Relaxed crystal structures

Ag2Al2TeS3 (C2), relaxed in r2SCAN+rVV10:
{"group": "C2", "cell": {"a": 11.972, "b": 5.759, "c": 6.014, "beta": 117.47}, "sites": [["Ag", "4c", 0.1433, 0, 0.8746], ["Al", "4c", 0.1307, 0.5471, 0.396], ["Te", "2a", 0, 0.3016, 0], ["S", "2b", 0, 0.7508, 0.5], ["S", "4c", 0.2487, 0.2894, 0.6988]]}

Au2Al2TeSe3 (C2), relaxed in r2SCAN+rVV10:
{"group": "C2", "cell": {"a": 12.346, "b": 6.054, "c": 6, "beta": 116.89}, "sites": [["Au", "4c", 0.1115, 0, 0.9549], ["Al", "4c", 0.1356, 0.5769, 0.4133], ["Te", "2a", 0, 0.3621, 0], ["Se", "2b", 0, 0.8071, 0.5], ["Se", "4c", 0.2284, 0.2778, 0.6994]]}
